Relaxed structures from a DFT study of an O vacancy near the interface of HfO2/SiO2 on Si(001)

They can include metastable forms and reference structures, such as a clean host or a free molecule. Learned potentials proposed many of the starting structures, and made any amorphous part.

A reaction's end (FH5Hf33O129Si122), relaxed in r2SCAN:
290
Lattice="10.8885 0 0 0 10.8885 0 1.0762 -0.3654 37.9438" pbc="T T T"
O 2.867 2.705 0.131
O 8.331 8.089 0.19
Si 4.044 3.834 0.278
Si 9.472 9.248 0.256
Si 1.6 1.713 0.404
Si 2.014 7.026 0.362
Si 4.117 9.363 0.414
Si 7.21 6.95 0.487
Si 7.52 1.776 0.555
Si 9.193 3.555 0.598
Si 0.253 8.123 1.534
Si 2.834 0.027 1.604
Si 5.684 2.756 1.645
Si 8.492 -0.004 1.706
Si 3.036 5.438 1.71
Si 5.644 8.169 1.74
Si 0.112 2.737 1.848
Si 8.316 5.36 1.788
Si 4.282 1.35 2.969
Si 9.796 6.767 2.99
Si 1.541 9.503 2.993
Si 7.047 9.546 3.043
Si 1.573 4.129 3.065
Si 4.353 6.774 3.123
Si 9.794 1.265 3.19
Si 6.938 4.075 3.153
Si 5.639 -0.003 4.379
Si 2.94 2.708 4.374
Si 8.359 2.676 4.438
Si 0.224 5.459 4.435
Si 8.415 8.136 4.365
Si 2.923 8.159 4.382
Si 5.655 5.435 4.531
Si 0.267 10.804 4.493
Si 1.62 1.338 5.79
Si 6.992 1.33 5.781
Si 4.262 4.048 5.803
Si 9.746 4.058 5.774
Si 1.579 6.812 5.78
Si 7.071 6.803 5.803
Si 4.298 9.51 5.762
Si 9.745 9.462 5.798
Si 8.371 -0.038 7.116
Si 0.225 2.693 7.134
Si 5.647 2.693 7.142
Si 2.918 5.438 7.136
Si 5.674 8.156 7.138
Si 2.966 -0.019 7.164
Si 8.405 5.414 7.165
Si 0.215 8.118 7.168
Si 4.33 1.34 8.535
Si 9.73 1.323 8.481
Si 7.014 4.041 8.501
Si 1.573 4.078 8.498
Si 4.306 6.773 8.494
Si 9.759 6.761 8.55
Si 1.581 9.487 8.502
Si 7.039 9.51 8.51
Si 11.072 -0.059 9.834
Si 2.962 2.743 9.845
Si 5.71 -0.015 9.887
Si 8.36 2.665 9.863
Si 5.659 5.403 9.86
Si 11.107 5.388 9.909
Si 2.958 8.138 9.863
Si 8.384 8.142 9.882
Si 1.567 1.343 11.09
Si 9.697 4.016 11.232
Si 1.599 6.773 11.233
Si 7.002 6.774 11.214
Si 4.347 9.506 11.207
Si 7.055 1.315 11.312
Si 4.332 4.059 11.275
Si 9.726 9.499 11.276
Si 2.966 0.059 12.43
Si 11.06 2.565 12.494
Si 2.971 5.45 12.615
Si 8.346 5.42 12.577
Si 5.679 8.136 12.609
Si 11.135 8.145 12.59
Si 8.379 -0.074 12.731
Si 5.688 2.683 12.666
Si 1.545 3.963 13.733
Si 1.673 9.583 13.783
Si 9.759 6.77 13.924
Si 4.292 1.279 13.96
Si 7.038 4.063 14.027
Si 4.271 6.865 14.03
Si 9.848 1.208 14.063
Si 7.003 9.438 14.118
Si 2.633 2.459 15.129
Si 10.964 5.142 15.07
Si 8.754 2.926 15.216
Si 3.322 8.73 15.201
Si 5.125 10.354 15.237
Si 5.858 5.714 15.293
Si 0.626 0.038 15.404
Si 8.221 7.799 15.396
O 1.63 1.314 15.741
O 9.862 4.061 15.69
O 7.09 6.69 15.748
H 0.873 5.791 16.134
O 3.054 3.35 16.426
H 5.415 -0.127 16.642
O 8.124 2.249 16.552
O 5.079 5.456 16.702
O 2.527 8.677 16.671
O 8.825 8.159 16.922
Si 1.277 9.53 17.341
H 8.777 9.766 17.25
F 8.93 10.669 17.482
O 6.43 3.627 17.896
O 10.071 6.016 17.949
Si 7.821 2.806 18.034
Si 2.574 3.465 17.969
O 11.142 8.456 18.023
O 1.042 4.043 18.063
Si 5.28 4.734 18.124
Si 9.785 7.593 18.149
O 9.184 3.594 18.487
O 2.687 2.014 18.639
O 3.784 4.335 18.638
Si 10.484 4.582 18.628
O 1.91 10.403 18.563
O 7.406 1.649 19.052
O 5.929 5.663 19.284
Si 2.033 0.833 19.502
O 9.034 7.825 19.592
O 11.421 1.347 19.877
O 6.637 10.146 19.973
O 10.705 4.839 20.198
Si 7.514 0.613 20.265
O 9.104 0.308 20.451
Si 6.373 5.255 20.793
O 2.878 0.585 20.855
Si 10.368 1.09 21.049
O 7.817 4.598 21.063
Si 9.191 8.057 21.201
Hf 5.979 8.867 21.303
O 5.273 4.215 21.414
O 6.369 6.724 21.503
O 10.366 9.009 21.571
O 7.065 1.248 21.675
O 3.233 5.803 21.651
Hf 9.707 4.525 21.811
O 10.015 2.479 21.891
O 4.133 8.277 21.87
O 9.305 6.642 22.049
O 7.847 8.636 22.02
O 2.85 3.178 22.141
O 1.535 7.742 22.147
Si 3.877 4.411 22.172
O 11.028 0.336 22.327
Si 3 7.23 22.361
O 5.361 10.331 22.577
Hf 3.137 1.071 22.761
O 11.284 4.86 23.131
Hf 0.68 9.283 23.119
Hf 7.571 6.687 23.315
O 2.57 10 23.286
Hf 6.563 0.889 23.548
O 4.884 1.998 23.584
O 1.587 1.855 23.719
O 3.829 4.644 23.831
O 6.463 5.056 23.805
Hf 10.424 1.587 23.948
O 8.851 4.915 23.927
O 8.4 2.027 24.01
O 3.335 7.251 24.037
O 5.87 7.66 24.032
Hf 4.423 9.236 24.126
Hf 1.839 3.869 24.159
Hf 10.421 6.075 24.722
O 11.451 7.871 24.653
O 10.627 10.647 24.724
O 8.72 7.495 24.775
O 6.213 10.178 24.89
Hf 7.495 3.652 25.001
Hf 5.03 5.963 24.971
O 3.711 0.366 25.06
O 10.993 3.115 25.247
O 6.569 1.711 25.547
O 1.37 5.519 25.454
Hf 4.529 2.233 25.717
O 2.706 3.052 25.887
O 5.577 4.05 25.912
Hf 2.146 7.353 26.001
O 3.707 8.804 26.029
O 6.692 6.305 26.313
O 3.749 6.056 26.496
O 8.597 9.804 26.517
O 9.778 6.028 26.596
Hf 6.81 -0.215 26.756
O 1.451 0.811 26.843
Hf 8.289 7.619 26.773
Hf 10.516 10.458 26.779
O 7.987 3.79 26.896
O 1.271 9.153 26.863
Hf 3.013 10.506 26.904
O 9.92 1.49 27.025
Hf 0.93 2.75 27.145
O 4.684 0.92 27.35
O 6.492 8.844 27.552
Hf 6.499 4.946 27.879
O 9.961 7.97 28.016
O 1.933 6.933 28.061
O 7.262 1.162 28.186
O 10.381 3.946 28.193
O 2.233 3.818 28.31
Hf 8.868 2.527 28.371
O 4.898 3.691 28.435
Hf 3.366 5.501 28.481
O 8.011 6.2 28.539
Hf 9.944 5.885 28.743
O 5.212 6.415 28.836
O 2.761 9.747 28.866
O 10.611 10.363 28.863
Hf 0.822 8.54 28.97
Hf 5.59 1.908 29.194
O 0.915 1.896 29.341
O 7.289 3.499 29.396
Hf 5.759 8.351 29.383
O 5.404 10.506 29.65
O 3.722 1.532 29.89
O 11.059 6.961 30.106
Hf 2.35 2.994 30.191
O 9.268 1.906 30.263
O 2.901 5.136 30.37
O 7.371 8.216 30.366
Hf 3.603 10.387 30.516
Hf 10.891 0.516 30.575
O 9.528 4.686 30.737
O 4.401 8.494 30.885
O 0.904 9.385 30.879
O 5.843 2.524 31.231
Hf 7.919 3.266 31.387
O 1.935 0.878 31.596
O 1.049 3.711 31.644
Si 7.702 8.423 31.934
Si 10.569 4.524 31.954
O 3.496 3.402 32.062
O 7.065 4.948 32.072
Hf 11.155 7.889 32.133
O 9.164 7.864 32.198
O 9.873 0.114 32.265
O 2.387 7.233 32.25
O 7.452 9.973 32.298
Hf 2.507 5.205 32.449
Si 4.823 2.616 32.506
O 7.8 1.727 32.621
O 11.227 5.835 32.616
O 3.197 9.854 32.691
O 6.495 7.61 32.758
Si 8.399 0.266 32.91
O 4.248 1.132 32.87
O 4.717 5.963 32.937
Si 2.734 0.492 32.984
Hf 4.046 7.971 32.954
O 9.758 3.607 33.06
Si 6.367 5.956 33.09
O 5.432 3.323 33.844
O 11.186 8.728 33.93
O 1.914 0.789 34.306
O 2.431 5.207 34.41
O 8.257 0.075 34.532
O 7.175 5.846 34.504
Si 9.977 3.446 34.721
O 3.406 7.626 34.811
O 11.502 2.891 35.066
O 9.248 7.47 35.24
O 3.48 2.542 35.325
O 8.783 2.516 35.25
O 9.63 4.919 35.277
Si 1.948 1.962 35.438
Si 5.108 2.798 35.37
Si 2.435 6.457 35.434
Si 10.746 8.139 35.359
O 6.194 1.571 35.513
Si 8.475 6.063 35.469
Si 7.808 1.246 35.55
O 11.815 6.981 35.724
O 5.436 3.798 36.619
O 10.802 9.217 36.605
O 1.859 1.265 36.9
O 2.864 5.88 36.895
O 8.157 0.776 37.048
O 7.857 5.986 36.97
H 5.848 9.568 37.149
H 10.755 3.613 37.213
O 4.114 7.861 37.878

A reaction's end (FH5Hf33O129Si122), relaxed in r2SCAN:
290
Lattice="10.8885 0 0 0 10.8885 0 1.0762 -0.3654 37.9438" pbc="T T T"
O 2.833 2.748 0.128
O 8.291 8.136 0.177
Si 9.443 9.283 0.244
Si 4.016 3.869 0.273
Si 1.571 1.75 0.403
Si 1.98 7.06 0.36
Si 4.071 9.406 0.397
Si 7.18 6.988 0.474
Si 7.49 1.814 0.551
Si 9.155 3.599 0.583
Si 0.215 8.159 1.526
Si 2.797 0.067 1.599
Si 5.65 2.792 1.638
Si 8.46 0.036 1.694
Si 3.006 5.478 1.704
Si 5.605 8.212 1.715
Si 0.074 2.786 1.829
Si 8.28 5.402 1.78
Si 4.239 1.394 2.961
Si 1.53 4.178 3.05
Si 9.753 6.813 2.982
Si 1.496 9.547 2.983
Si 7.002 9.592 3.022
Si 6.896 4.122 3.141
Si 4.314 6.826 3.107
Si 9.752 1.32 3.169
Si 8.366 8.186 4.349
Si 5.595 0.041 4.365
Si 8.316 2.724 4.421
Si 2.89 2.755 4.357
Si 0.181 5.506 4.422
Si 2.88 8.205 4.368
Si 0.215 -0.028 4.47
Si 5.609 5.487 4.514
Si 4.247 9.56 5.748
Si 1.56 1.393 5.77
Si 6.943 1.382 5.761
Si 4.209 4.102 5.779
Si 9.695 4.111 5.758
Si 1.532 6.862 5.765
Si 7.017 6.858 5.787
Si 9.688 9.529 5.772
Si 2.903 0.035 7.136
Si 8.307 0.013 7.105
Si 11.055 2.746 7.122
Si 5.594 2.75 7.111
Si 2.867 5.483 7.123
Si 8.351 5.471 7.141
Si 5.618 8.206 7.128
Si 11.056 8.194 7.126
Si 4.262 1.401 8.489
Si 9.662 1.379 8.463
Si 1.515 4.13 8.487
Si 6.949 4.105 8.473
Si 4.247 6.822 8.482
Si 9.701 6.855 8.49
Si 1.528 9.545 8.484
Si 6.966 9.569 8.508
Si 11.007 -0.007 9.81
Si 8.279 2.724 9.833
Si 2.916 2.788 9.827
Si 11.052 5.508 9.837
Si 5.597 0.042 9.859
Si 5.603 5.461 9.852
Si 2.902 8.19 9.851
Si 8.328 8.196 9.862
Si 1.524 1.372 11.06
Si 9.618 4.166 11.107
Si 1.535 6.845 11.225
Si 6.945 6.839 11.209
Si 4.275 9.545 11.221
Si 6.921 1.382 11.261
Si 4.268 4.119 11.266
Si 9.664 9.554 11.256
Si 11.038 2.779 12.287
Si 2.842 0.033 12.467
Si 8.239 -0.016 12.629
Si 2.929 5.532 12.605
Si 8.276 5.468 12.56
Si 5.661 8.212 12.63
Si 11.061 8.195 12.6
Si 5.585 2.734 12.684
Si 9.674 1.501 13.653
Si 1.494 4.042 13.693
Si 4.174 1.281 13.945
Si 9.68 6.809 13.911
Si 1.548 9.587 13.921
Si 6.946 4.142 14.038
Si 4.241 6.936 14.034
Si 6.993 9.505 14.172
Si 11.129 0.331 14.976
Si 10.906 5.19 15.043
Si 2.477 2.446 15.07
Si 8.69 2.997 15.143
Si 5.069 10.409 15.25
Si 5.822 5.792 15.338
Si 3.301 8.735 15.296
Si 8.242 7.844 15.481
O 1.303 1.414 15.605
O 9.812 4.098 15.652
O 7.023 6.803 15.81
H 0.829 5.806 16.118
F 10.114 10.675 16.102
O 3 3.215 16.4
O 8.219 2.165 16.471
H 5.338 -0.029 16.646
O 5.086 5.377 16.735
O 8.995 8.051 16.939
O 2.775 8.436 16.858
H 1.141 10.281 16.897
Si 1.645 9.228 17.745
O 6.519 3.522 17.835
Si 7.904 2.69 17.971
Si 2.608 3.241 17.967
O 10.143 5.892 17.986
O 1.103 3.871 18.125
Si 5.327 4.578 18.114
Si 9.895 7.486 18.178
O 11.337 8.234 18.208
O 2.711 1.73 18.532
O 9.256 3.46 18.476
O 3.865 4.058 18.623
Si 10.548 4.458 18.649
O 7.498 1.492 18.954
O 2.295 10.009 19.018
O 5.945 5.495 19.299
Si 2.225 0.639 19.617
O 9.108 7.729 19.607
O 0.682 1.084 19.911
O 6.71 10.073 19.981
O 10.751 4.721 20.221
Si 7.581 0.546 20.251
O 9.176 0.247 20.431
Si 6.41 5.158 20.815
O 3.1 0.656 20.96
Si 10.459 0.98 21.056
O 7.861 4.513 21.095
Si 9.264 7.972 21.207
Hf 6.046 8.799 21.309
O 5.318 4.131 21.473
O 6.411 6.645 21.491
O 7.129 1.211 21.645
O 10.422 8.942 21.59
O 3.311 5.76 21.677
Hf 9.754 4.436 21.833
O 10.112 2.392 21.864
O 4.193 8.241 21.896
O 7.911 8.546 22.021
O 9.373 6.562 22.062
O 2.873 3.16 22.231
Si 3.929 4.368 22.23
O 1.598 7.69 22.161
O 11.074 0.257 22.372
Si 3.064 7.187 22.38
O 5.469 10.268 22.588
Hf 3.202 1.054 22.878
Hf 0.739 9.224 23.138
O 11.323 4.806 23.153
Hf 7.629 6.63 23.309
O 2.628 9.954 23.31
Hf 6.628 0.861 23.539
O 4.965 1.983 23.611
O 1.608 1.817 23.766
O 6.509 5.017 23.828
O 3.88 4.617 23.882
O 8.897 4.864 23.946
Hf 10.47 1.536 23.965
O 8.448 2.002 23.991
O 5.932 7.621 24.03
O 3.394 7.214 24.055
Hf 4.492 9.191 24.122
Hf 1.878 3.835 24.194
Hf 10.463 6.03 24.736
O 11.496 7.826 24.67
O 8.761 7.446 24.778
O 10.661 10.603 24.751
O 6.251 10.162 24.906
Hf 7.545 3.616 25.018
Hf 5.087 5.942 24.994
O 3.751 0.367 25.059
O 11.024 3.082 25.274
O 1.415 5.488 25.476
O 6.636 1.68 25.561
Hf 4.595 2.22 25.754
O 2.758 3.009 25.913
O 5.634 4.028 25.94
Hf 2.195 7.324 26.015
O 3.754 8.786 26.027
O 6.73 6.287 26.336
O 3.798 6.034 26.515
O 8.632 9.766 26.526
O 9.816 5.996 26.608
Hf 6.853 -0.238 26.768
Hf 8.331 7.59 26.779
Hf 10.55 10.419 26.799
O 1.483 0.777 26.854
O 8.032 3.767 26.914
O 1.316 9.124 26.87
Hf 3.052 10.482 26.902
O 9.948 1.452 27.043
Hf 0.964 2.715 27.164
O 4.73 0.885 27.36
O 6.517 8.826 27.564
Hf 6.54 4.92 27.897
O 10.011 7.95 28.012
O 1.979 6.908 28.074
O 7.296 1.135 28.208
O 10.419 3.918 28.209
O 2.265 3.793 28.323
Hf 8.904 2.501 28.385
O 4.932 3.661 28.44
Hf 3.407 5.471 28.494
O 8.055 6.18 28.55
Hf 9.984 5.86 28.75
O 5.252 6.387 28.857
O 2.803 9.727 28.863
O 10.645 10.335 28.881
Hf 0.867 8.516 28.979
Hf 5.623 1.878 29.215
O 0.943 1.87 29.348
O 7.32 3.474 29.408
Hf 5.78 8.333 29.388
O 5.432 10.497 29.676
O 3.746 1.515 29.896
O 11.094 6.944 30.113
Hf 2.371 2.974 30.204
O 9.302 1.891 30.281
O 2.927 5.117 30.38
O 7.395 8.208 30.366
Hf 3.623 10.372 30.523
Hf 10.917 0.495 30.589
O 9.551 4.679 30.735
O 4.416 8.478 30.889
O 0.95 9.369 30.887
O 5.863 2.514 31.242
Hf 7.945 3.254 31.397
O 1.96 0.869 31.604
O 1.065 3.699 31.651
Si 7.722 8.407 31.935
Si 10.588 4.516 31.954
O 3.509 3.385 32.072
O 7.08 4.936 32.067
Hf 11.176 7.877 32.136
O 9.184 7.845 32.195
O 9.893 0.093 32.276
O 2.404 7.221 32.256
O 7.473 9.955 32.308
Si 4.841 2.608 32.514
Hf 2.525 5.194 32.456
O 7.82 1.71 32.622
O 11.245 5.825 32.622
O 3.222 9.847 32.701
O 6.509 7.595 32.751
Si 8.418 0.25 32.918
O 4.271 1.124 32.888
O 4.728 5.95 32.936
Si 2.757 0.484 32.993
Hf 4.064 7.961 32.956
O 9.759 3.605 33.054
Si 6.378 5.943 33.083
O 5.443 3.33 33.846
O 11.195 8.733 33.924
O 1.923 0.786 34.307
O 2.439 5.207 34.418
O 8.261 0.074 34.541
O 7.182 5.838 34.499
Si 9.975 3.449 34.717
O 3.416 7.623 34.812
O 11.5 2.893 35.055
O 8.777 2.523 35.242
O 9.251 7.475 35.229
O 3.478 2.548 35.32
O 9.633 4.924 35.271
Si 1.946 1.966 35.431
Si 5.105 2.807 35.37
Si 2.436 6.463 35.434
Si 10.747 8.149 35.352
Si 7.802 1.253 35.546
O 6.188 1.578 35.511
Si 8.479 6.069 35.462
O 11.817 6.993 35.719
O 5.426 3.814 36.614
O 10.791 9.233 36.592
O 1.843 1.28 36.895
O 2.852 5.893 36.9
O 8.142 0.795 37.048
O 7.851 6.003 36.959
H 5.791 9.617 37.129
H 10.714 3.656 37.196
O 4.063 7.907 37.867

A reaction's end (H4Hf33O129Si122), relaxed in r2SCAN:
288
Lattice="10.8885 0 0 0 10.8885 0 1.0762 -0.3654 37.9438" pbc="T T T"
O 2.866 2.703 0.133
O 8.332 8.085 0.191
Si 4.043 3.831 0.281
Si 9.471 9.246 0.258
Si 1.599 1.711 0.407
Si 2.013 7.025 0.365
Si 4.116 9.362 0.415
Si 7.21 6.948 0.489
Si 7.52 1.775 0.558
Si 9.191 3.553 0.6
Si 0.253 8.121 1.536
Si 2.833 0.025 1.606
Si 5.683 2.753 1.647
Si 8.491 -0.005 1.707
Si 3.035 5.437 1.712
Si 5.643 8.168 1.741
Si 0.11 2.736 1.85
Si 8.315 5.358 1.791
Si 4.28 1.349 2.971
Si 9.795 6.766 2.992
Si 1.539 9.503 2.996
Si 7.045 9.545 3.044
Si 1.571 4.128 3.067
Si 4.351 6.773 3.124
Si 9.793 1.264 3.191
Si 6.937 4.073 3.156
Si 5.637 -0.004 4.381
Si 2.938 2.707 4.375
Si 8.358 2.674 4.439
Si 0.223 5.458 4.437
Si 8.413 8.135 4.367
Si 2.921 8.158 4.384
Si 5.653 5.434 4.533
Si 0.264 10.803 4.495
Si 1.618 1.338 5.791
Si 6.99 1.329 5.782
Si 4.26 4.047 5.805
Si 9.744 4.058 5.775
Si 1.577 6.812 5.782
Si 7.068 6.803 5.805
Si 4.296 9.509 5.763
Si 9.742 9.461 5.801
Si 8.367 -0.039 7.119
Si 0.223 2.693 7.136
Si 5.645 2.692 7.142
Si 2.916 5.437 7.138
Si 5.671 8.156 7.14
Si 2.963 -0.02 7.165
Si 8.402 5.414 7.166
Si 0.212 8.117 7.169
Si 4.327 1.34 8.535
Si 9.725 1.323 8.482
Si 7.01 4.043 8.502
Si 1.571 4.078 8.5
Si 4.302 6.773 8.496
Si 1.577 9.488 8.502
Si 7.034 9.509 8.514
Si 9.755 6.761 8.551
Si 11.067 -0.059 9.834
Si 2.961 2.744 9.845
Si 5.705 -0.015 9.89
Si 8.356 2.667 9.863
Si 5.656 5.404 9.862
Si 11.104 5.39 9.91
Si 2.954 8.139 9.864
Si 8.379 8.139 9.885
Si 1.565 1.343 11.086
Si 9.693 4.019 11.232
Si 1.594 6.776 11.234
Si 6.998 6.772 11.221
Si 4.341 9.505 11.211
Si 7.049 1.319 11.311
Si 4.329 4.06 11.278
Si 9.721 9.499 11.276
Si 2.958 0.058 12.431
Si 11.062 2.57 12.486
Si 8.346 5.419 12.584
Si 2.967 5.451 12.615
Si 5.675 8.138 12.614
Si 11.126 8.143 12.593
Si 8.367 -0.074 12.726
Si 5.684 2.685 12.672
Si 1.536 3.97 13.735
Si 1.663 9.584 13.785
Si 9.743 6.782 13.932
Si 9.847 1.209 14.043
Si 4.28 1.282 13.961
Si 7.038 4.06 14.037
Si 4.266 6.863 14.031
Si 6.996 9.443 14.122
Si 2.622 2.464 15.129
Si 10.954 5.151 15.069
Si 8.763 2.916 15.214
Si 3.313 8.727 15.198
Si 5.112 10.356 15.235
Si 5.864 5.721 15.291
Si 0.616 0.043 15.404
Si 8.22 7.828 15.42
O 1.618 1.321 15.742
O 9.859 4.061 15.691
O 7.079 6.714 15.741
H 0.865 5.793 16.135
O 3.047 3.353 16.426
H 5.397 -0.123 16.641
O 8.183 2.197 16.563
O 5.099 5.437 16.703
O 2.509 8.666 16.666
O 8.835 8.164 16.914
Si 1.276 9.53 17.347
O 6.437 3.58 17.882
Si 7.845 2.793 18.027
Si 2.574 3.474 17.97
O 10.083 6.046 17.97
O 1.046 4.061 18.067
Si 5.299 4.706 18.117
Si 9.765 7.629 18.142
O 11.131 8.492 18.057
O 9.185 3.615 18.481
O 1.939 10.41 18.548
O 2.681 2.025 18.644
O 3.799 4.327 18.636
Si 10.488 4.607 18.63
O 7.464 1.6 19.022
O 5.962 5.624 19.277
Si 2.041 0.833 19.499
O 9.018 7.84 19.597
O 11.418 1.323 19.867
O 6.642 10.141 19.98
O 10.708 4.832 20.206
Si 7.521 0.602 20.273
O 9.112 0.284 20.457
Si 6.382 5.235 20.796
O 2.883 0.585 20.854
Si 10.376 1.074 21.052
O 7.821 4.573 21.078
Si 9.188 8.049 21.203
Hf 5.983 8.852 21.301
O 5.274 4.201 21.415
O 6.372 6.708 21.498
O 10.362 8.998 21.589
O 7.068 1.259 21.667
O 3.238 5.795 21.653
Hf 9.713 4.514 21.815
O 10.022 2.464 21.889
O 4.137 8.268 21.873
O 9.302 6.63 22.045
O 7.845 8.625 22.031
O 2.848 3.172 22.143
O 1.54 7.735 22.148
Si 3.878 4.402 22.174
O 11.044 0.327 22.329
Si 3.004 7.221 22.363
O 5.374 10.32 22.574
Hf 3.136 1.064 22.762
O 11.288 4.853 23.135
Hf 0.686 9.273 23.123
Hf 7.575 6.678 23.316
O 2.578 9.993 23.285
Hf 6.566 0.883 23.545
O 4.886 1.988 23.581
O 1.591 1.849 23.725
O 3.833 4.634 23.833
O 6.466 5.047 23.806
Hf 10.43 1.579 23.95
O 8.856 4.907 23.931
O 8.405 2.018 24.008
O 3.339 7.241 24.038
O 5.873 7.651 24.031
Hf 4.429 9.229 24.125
Hf 1.842 3.863 24.163
Hf 10.424 6.066 24.727
O 11.455 7.862 24.657
O 10.63 10.64 24.726
O 8.724 7.486 24.776
O 6.216 10.174 24.889
Hf 7.498 3.644 25.002
Hf 5.034 5.955 24.972
O 3.713 0.36 25.061
O 10.994 3.107 25.249
O 6.572 1.704 25.542
O 1.373 5.511 25.459
Hf 4.531 2.226 25.716
O 2.709 3.045 25.89
O 5.581 4.042 25.914
Hf 2.151 7.346 26.005
O 3.711 8.798 26.027
O 6.694 6.299 26.314
O 3.754 6.049 26.498
O 8.6 9.797 26.516
O 9.78 6.021 26.599
Hf 6.814 -0.221 26.755
O 1.454 0.804 26.844
Hf 8.293 7.612 26.774
Hf 10.519 10.451 26.781
O 7.989 3.783 26.897
O 1.275 9.147 26.864
Hf 3.016 10.499 26.904
O 9.922 1.482 27.027
Hf 0.932 2.743 27.148
O 4.687 0.915 27.35
O 6.493 8.84 27.553
Hf 6.502 4.94 27.881
O 9.965 7.965 28.016
O 1.938 6.927 28.063
O 7.263 1.157 28.184
O 10.383 3.94 28.195
O 2.235 3.812 28.312
Hf 8.87 2.521 28.372
O 4.9 3.688 28.439
Hf 3.371 5.494 28.484
O 8.014 6.195 28.54
Hf 9.946 5.879 28.746
O 5.216 6.411 28.838
O 2.765 9.742 28.866
O 10.613 10.357 28.865
Hf 0.825 8.534 28.972
Hf 5.592 1.902 29.196
O 0.917 1.89 29.343
O 7.291 3.493 29.397
Hf 5.761 8.348 29.384
O 5.406 10.504 29.652
O 3.723 1.527 29.89
O 11.062 6.956 30.107
Hf 2.351 2.99 30.194
O 9.269 1.9 30.265
O 2.902 5.131 30.372
O 7.373 8.213 30.367
Hf 3.604 10.383 30.518
Hf 10.893 0.51 30.578
O 9.53 4.682 30.739
O 4.403 8.491 30.887
O 0.907 9.38 30.88
O 5.845 2.519 31.232
Hf 7.921 3.261 31.389
O 1.937 0.874 31.598
O 1.05 3.707 31.648
Si 7.703 8.418 31.936
Si 10.57 4.519 31.956
O 3.498 3.397 32.064
O 7.066 4.942 32.074
Hf 11.157 7.885 32.136
O 9.166 7.859 32.198
O 9.874 0.11 32.268
O 2.389 7.229 32.252
O 7.455 9.968 32.3
Si 4.825 2.612 32.508
Hf 2.509 5.2 32.452
O 7.802 1.722 32.623
O 11.229 5.831 32.617
O 3.199 9.85 32.693
O 6.497 7.605 32.759
Si 8.401 0.261 32.913
O 4.25 1.127 32.872
O 4.718 5.958 32.938
Si 2.735 0.488 32.986
Hf 4.048 7.967 32.956
O 9.758 3.603 33.061
Si 6.368 5.951 33.091
O 5.434 3.319 33.846
O 11.186 8.725 33.931
O 1.915 0.786 34.308
O 2.432 5.204 34.413
O 8.258 0.071 34.535
O 7.176 5.842 34.506
Si 9.977 3.443 34.723
O 3.407 7.623 34.813
O 11.502 2.888 35.068
O 9.248 7.467 35.242
O 3.481 2.539 35.327
O 8.782 2.513 35.251
O 9.631 4.916 35.279
Si 1.949 1.958 35.44
Si 5.108 2.795 35.373
Si 2.436 6.455 35.436
Si 10.746 8.137 35.361
O 6.194 1.567 35.515
Si 8.476 6.06 35.471
Si 7.808 1.242 35.553
O 11.816 6.979 35.724
O 5.436 3.795 36.621
O 10.801 9.214 36.607
O 1.858 1.262 36.902
O 2.863 5.879 36.897
O 8.157 0.774 37.05
O 7.857 5.984 36.971
H 10.753 3.611 37.215
H 5.846 9.568 37.151
O 4.113 7.86 37.879
